Relaxed structures: Pm-3m MgAu(110) on Im-3m W(110)

1 cell of MgAu(110) on 2 of W(110), with [001] along [001]; the film is strained by −2.9% and −2.9% in the plane and +2.4% along its normal. The learned potential PET-MAD placed the film on the substrate, for up to three pairs of terminations. DFT then relaxed up to 6 Å on each side of the interface, with the rest of the substrate held and the rest of the film rigid, and the same atoms of each slab alone.

The strained slab of Pm-3m MgAu(110) alone (5 Au and 5 Mg atoms), relaxed in r2SCAN+rVV10:
10
Lattice="1.8238 2.5792 0 -3.6475 2.5792 0 0 0 23.04" pbc="T T F"
Mg 0.87 1.316 6.725
Au -0.042 3.896 6.929
Au 1.783 2.605 9.144
Mg -0.952 2.605 9.195
Mg 0.873 1.314 11.528
Au -0.039 3.893 11.528
Mg -0.954 2.606 13.861
Au 1.783 2.605 13.885
Au -0.043 3.896 16.11
Mg 0.868 1.319 16.335
